Relaxed structures: BiTeI on WSe2

In the stack, the two sheets are strained by up to about 3% to share a cell.

The stack (Bi4I4Se14Te4W7), relaxed in r2SCAN+rVV10:
33
Lattice="8.7271 0 0 4.3636 7.5579 0 0 0 24.7407" pbc="T T F"
Se 3.739 0.719 6.998
Se 9.352 1.8 6.996
Se 6.234 2.879 6.998
Se 3.117 3.959 6.998
Se 8.727 5.039 6.999
Se 5.611 6.117 6.997
Se 11.219 7.198 6.995
W 5.609 1.082 8.666
W 2.495 2.16 8.668
W 8.105 3.24 8.668
W 4.986 4.318 8.668
W 10.596 5.398 8.668
W 7.481 6.478 8.67
W 4.364 7.557 8.661
Se 3.741 0.72 10.341
Se 9.352 1.794 10.33
Se 6.237 2.88 10.338
Se 3.115 3.96 10.341
Se 8.728 5.039 10.344
Se 5.605 6.117 10.335
Se 11.221 7.203 10.327
I 4.671 2.689 13.948
I 9.034 2.695 13.955
I 6.86 6.47 13.951
I 11.219 6.461 13.957
Bi 0.31 0.17 16.035
Bi 4.672 0.169 16.032
Bi 6.857 3.949 16.032
Bi 2.492 3.951 16.032
Te 2.492 1.428 17.738
Te 6.856 1.43 17.738
Te 4.673 5.209 17.738
Te 9.037 5.209 17.739
